Relaxed structures: P63/mmc NiSb(10-10) on P63/mmc YCuO2(10-10)

6 cells of NiSb(10-10) on 3 of YCuO2(10-10), with [0001] along [1-210]; the film is strained by +3.5% and −3.4% in the plane and +0.2% along its normal. The learned potential PET-MAD placed the film on the substrate, for up to three pairs of terminations. DFT then relaxed up to 6 Å on each side of the interface, with the rest of the substrate held and the rest of the film rigid, and the same atoms of each slab alone.

The interface (36 Cu, 48 Ni, 72 O, 48 Sb and 36 Y atoms), relaxed in r2SCAN+rVV10:
240
Lattice="10.5565 0 0 0 11.3472 0 0 0 44.8" pbc="T T F"
O 0.004 1.032 6.654
O 3.523 1.032 6.654
O 7.041 1.032 6.654
Cu 0.005 2.835 6.687
Cu 3.523 2.835 6.687
Cu 7.042 2.835 6.687
O 3.514 4.636 6.657
O 7.033 4.636 6.657
O 10.552 4.636 6.657
Y 1.762 0.182 7.581
Y 5.281 0.182 7.581
Y 8.8 0.182 7.581
Y 1.755 5.492 7.581
Y 5.274 5.492 7.581
Y 8.793 5.492 7.581
O 3.517 6.703 8.553
O 7.036 6.703 8.553
O 10.555 6.703 8.553
Cu 0.002 8.51 8.645
Cu 3.521 8.51 8.645
Cu 7.04 8.51 8.645
O 0.005 10.316 8.554
O 3.523 10.316 8.554
O 7.042 10.316 8.554
O 1.761 1.027 9.615
O 5.28 1.027 9.615
O 8.799 1.027 9.615
Cu 1.76 2.837 9.606
Cu 5.279 2.837 9.606
Cu 8.797 2.837 9.606
O 1.759 4.646 9.616
O 5.278 4.646 9.616
O 8.796 4.646 9.616
Y -0.001 5.713 10.601
Y 3.518 5.713 10.601
Y 7.037 5.713 10.601
Y 0.001 11.309 10.601
Y 3.52 11.309 10.601
Y 7.038 11.309 10.601
O 1.759 6.698 11.62
O 5.278 6.698 11.62
O 8.797 6.698 11.62
Cu 1.759 8.51 11.62
Cu 5.278 8.51 11.62
Cu 8.797 8.51 11.62
O 1.759 10.323 11.62
O 5.278 10.323 11.62
O 8.797 10.323 11.62
O 0 1.024 12.636
O 3.519 1.024 12.636
O 7.038 1.024 12.636
Cu 0 2.837 12.636
Cu 3.519 2.837 12.636
Cu 7.038 2.837 12.636
O 0 4.649 12.636
O 3.519 4.649 12.636
O 7.038 4.649 12.636
Y 1.759 0 13.652
Y 5.278 0 13.652
Y 8.797 0 13.652
Y 1.759 5.674 13.652
Y 5.278 5.674 13.652
Y 8.797 5.674 13.652
O 0 6.698 14.668
O 3.519 6.698 14.668
O 7.038 6.698 14.668
Cu 0 8.51 14.668
Cu 3.519 8.51 14.668
Cu 7.038 8.51 14.668
O 0 10.323 14.668
O 3.519 10.323 14.668
O 7.038 10.323 14.668
O 1.759 1.024 15.684
O 5.278 1.024 15.684
O 8.797 1.024 15.684
Cu 1.759 2.837 15.684
Cu 5.278 2.837 15.684
Cu 8.797 2.837 15.684
O 1.759 4.649 15.684
O 5.278 4.649 15.684
O 8.797 4.649 15.684
Y 0 0 16.699
Y 3.519 0 16.699
Y 7.038 0 16.699
Y 0 5.674 16.699
Y 3.519 5.674 16.699
Y 7.038 5.674 16.699
O 1.759 6.698 17.715
O 5.278 6.698 17.715
O 8.797 6.698 17.715
Cu 1.759 8.51 17.715
Cu 5.278 8.51 17.715
Cu 8.797 8.51 17.715
O 1.759 10.323 17.715
O 5.278 10.323 17.715
O 8.797 10.323 17.715
O 3.512 1.032 18.72
O 7.04 1.031 18.723
O 10.55 1.027 18.73
Cu 3.509 2.836 18.732
Cu 7.045 2.836 18.735
Cu 10.549 2.836 18.739
O 3.512 4.64 18.719
O 7.041 4.642 18.722
O 10.549 4.645 18.729
Y 1.757 0.01 19.741
Y 5.274 0.036 19.741
Y 8.788 0.001 19.747
Y 5.274 5.634 19.741
Y 1.758 5.659 19.74
Y 8.788 5.672 19.747
O 3.525 6.7 20.742
Cu 3.519 8.507 20.739
O 3.525 10.314 20.738
O 0.001 6.687 20.778
O 7.013 6.696 20.758
Cu 7.027 8.505 20.758
Cu 10.55 8.508 20.843
O 0 10.328 20.775
O 7.014 10.315 20.752
O 1.786 1.046 21.743
O 8.756 1.048 21.74
Cu 1.797 2.832 21.673
Cu 5.261 2.831 21.71
Cu 8.749 2.831 21.669
O 1.786 4.619 21.74
O 8.759 4.614 21.734
O 5.264 1.035 21.777
O 5.262 4.627 21.772
Y 10.55 0.014 22.748
Y 10.551 5.648 22.748
Y 7.009 5.744 22.781
Y 3.521 5.774 22.77
Y 3.521 11.234 22.77
Y 7.008 11.254 22.78
O 1.696 6.718 23.525
O 8.83 6.728 23.454
Cu 8.87 8.502 23.469
O 1.696 10.286 23.52
O 8.833 10.275 23.454
Cu 1.677 8.503 23.574
O 5.272 6.704 23.664
O 5.268 10.295 23.66
Cu 5.199 8.5 23.809
Sb 8.096 4.664 25.848
Sb 2.837 0.981 25.868
Sb 8.09 0.967 25.851
Sb 2.835 4.65 25.865
Sb 2.963 8.491 25.877
Sb 8.029 8.489 25.937
Ni 9.398 2.814 27.038
Ni 1.578 6.606 27.022
Ni 4.099 6.559 27.046
Ni 6.823 6.564 27.043
Ni 9.367 6.592 27.044
Ni 1.579 10.371 27.024
Ni 4.101 10.42 27.049
Ni 6.822 10.412 27.045
Ni 9.366 10.387 27.046
Ni 1.532 2.815 27.051
Ni 4.104 2.816 27.093
Ni 6.829 2.818 27.081
Sb 0.195 0.906 28.003
Sb 5.467 0.933 28.027
Sb 0.194 4.724 28.002
Sb 5.465 4.7 28.027
Sb 0.193 8.489 27.979
Sb 5.459 8.488 28.023
Sb 2.806 2.815 29.236
Sb 8.127 2.815 29.223
Sb 2.821 6.603 29.217
Sb 8.096 6.601 29.221
Sb 2.823 10.374 29.219
Sb 8.096 10.375 29.222
Ni 1.496 0.918 30.331
Ni 4.145 0.924 30.332
Ni 6.779 0.93 30.331
Ni 9.428 0.917 30.331
Ni 1.496 4.711 30.33
Ni 4.145 4.706 30.332
Ni 6.779 4.699 30.331
Ni 9.428 4.712 30.33
Ni 1.49 8.489 30.329
Ni 4.153 8.488 30.337
Ni 6.769 8.488 30.34
Ni 9.435 8.488 30.323
Sb 0.183 2.815 31.481
Sb 5.462 2.815 31.481
Sb 0.183 6.597 31.481
Sb 5.462 6.597 31.481
Sb 0.183 10.379 31.481
Sb 5.462 10.379 31.481
Sb 2.822 0.923 32.569
Sb 8.1 0.923 32.569
Sb 2.822 4.705 32.569
Sb 8.1 4.705 32.569
Sb 2.822 8.488 32.569
Sb 8.1 8.488 32.569
Ni 1.513 2.814 33.714
Ni 4.13 2.814 33.713
Ni 6.791 2.814 33.714
Ni 9.408 2.814 33.713
Ni 1.513 6.596 33.714
Ni 4.13 6.596 33.713
Ni 6.791 6.596 33.714
Ni 9.408 6.596 33.713
Ni 1.513 10.379 33.714
Ni 4.13 10.379 33.713
Ni 6.791 10.379 33.714
Ni 9.408 10.379 33.713
Sb 0.183 0.923 34.803
Sb 5.462 0.923 34.803
Sb 0.183 4.705 34.803
Sb 5.462 4.705 34.803
Sb 0.183 8.487 34.803
Sb 5.462 8.487 34.803
Sb 2.823 2.811 36.038
Sb 8.101 2.811 36.038
Sb 2.823 6.594 36.038
Sb 8.101 6.594 36.038
Sb 2.823 10.376 36.038
Sb 8.101 10.376 36.038
Ni 1.452 0.921 36.98
Ni 4.191 0.92 36.981
Ni 6.731 0.921 36.98
Ni 9.469 0.92 36.981
Ni 1.452 4.703 36.98
Ni 4.191 4.702 36.981
Ni 6.731 4.703 36.98
Ni 9.469 4.702 36.981
Ni 1.452 8.486 36.98
Ni 4.191 8.484 36.981
Ni 6.731 8.486 36.98
Ni 9.469 8.484 36.981
Sb 0.185 2.812 38.196
Sb 5.463 2.812 38.196
Sb 0.185 6.594 38.196
Sb 5.463 6.594 38.196
Sb 0.185 10.376 38.196
Sb 5.463 10.376 38.196

The strained slab of P63/mmc NiSb(10-10) alone (48 Ni and 48 Sb atoms), relaxed in r2SCAN+rVV10:
96
Lattice="10.5565 0 0 0 11.3472 0 0 0 25.6" pbc="T T F"
Sb 2.808 0.923 6.638
Sb 8.081 0.923 6.638
Sb 2.804 4.705 6.638
Sb 8.086 4.705 6.638
Sb 2.8 8.487 6.639
Sb 8.09 8.487 6.639
Ni 1.541 2.813 7.827
Ni 4.072 2.815 7.827
Ni 6.818 2.815 7.827
Ni 9.349 2.813 7.827
Ni 1.539 6.595 7.828
Ni 4.07 6.596 7.827
Ni 6.82 6.596 7.827
Ni 9.351 6.595 7.828
Ni 1.54 10.38 7.828
Ni 4.071 10.377 7.827
Ni 6.819 10.377 7.827
Ni 9.35 10.381 7.828
Sb 0.167 0.923 8.773
Sb 5.445 0.922 8.77
Sb 0.167 4.703 8.772
Sb 5.445 4.706 8.772
Sb 0.167 8.488 8.771
Sb 5.445 8.486 8.77
Sb 2.807 2.814 9.999
Sb 8.084 2.814 9.999
Sb 2.805 6.596 9.999
Sb 8.084 6.596 9.999
Sb 2.807 10.379 10
Sb 8.084 10.379 10
Ni 1.478 0.923 11.107
Ni 4.134 0.923 11.107
Ni 6.756 0.923 11.106
Ni 9.412 0.923 11.107
Ni 1.478 4.704 11.107
Ni 4.134 4.706 11.107
Ni 6.756 4.705 11.107
Ni 9.412 4.705 11.107
Ni 1.478 8.488 11.107
Ni 4.134 8.487 11.106
Ni 6.756 8.487 11.106
Ni 9.412 8.488 11.107
Sb 0.167 2.814 12.256
Sb 5.445 2.814 12.256
Sb 0.167 6.596 12.256
Sb 5.445 6.596 12.256
Sb 0.167 10.379 12.256
Sb 5.445 10.379 12.256
Sb 2.805 0.922 13.344
Sb 8.083 0.922 13.344
Sb 2.805 4.704 13.344
Sb 8.083 4.704 13.344
Sb 2.805 8.487 13.344
Sb 8.083 8.487 13.344
Ni 1.496 2.813 14.49
Ni 4.113 2.813 14.489
Ni 6.775 2.813 14.49
Ni 9.391 2.813 14.489
Ni 1.496 6.596 14.49
Ni 4.113 6.596 14.489
Ni 6.775 6.596 14.49
Ni 9.391 6.596 14.489
Ni 1.496 10.378 14.49
Ni 4.113 10.378 14.489
Ni 6.775 10.378 14.49
Ni 9.391 10.378 14.489
Sb 0.167 0.922 15.579
Sb 5.445 0.922 15.579
Sb 0.167 4.704 15.579
Sb 5.445 4.704 15.579
Sb 0.167 8.486 15.579
Sb 5.445 8.486 15.579
Sb 2.806 2.811 16.814
Sb 8.084 2.811 16.814
Sb 2.806 6.593 16.814
Sb 8.084 6.593 16.814
Sb 2.806 10.376 16.814
Sb 8.084 10.376 16.814
Ni 1.436 0.92 17.755
Ni 4.174 0.919 17.757
Ni 6.714 0.92 17.755
Ni 9.452 0.919 17.757
Ni 1.436 4.703 17.755
Ni 4.174 4.701 17.757
Ni 6.714 4.703 17.755
Ni 9.452 4.701 17.757
Ni 1.436 8.485 17.755
Ni 4.174 8.484 17.757
Ni 6.714 8.485 17.755
Ni 9.452 8.484 17.757
Sb 0.169 2.811 18.971
Sb 5.447 2.811 18.971
Sb 0.169 6.593 18.971
Sb 5.447 6.593 18.971
Sb 0.169 10.376 18.971
Sb 5.447 10.376 18.971
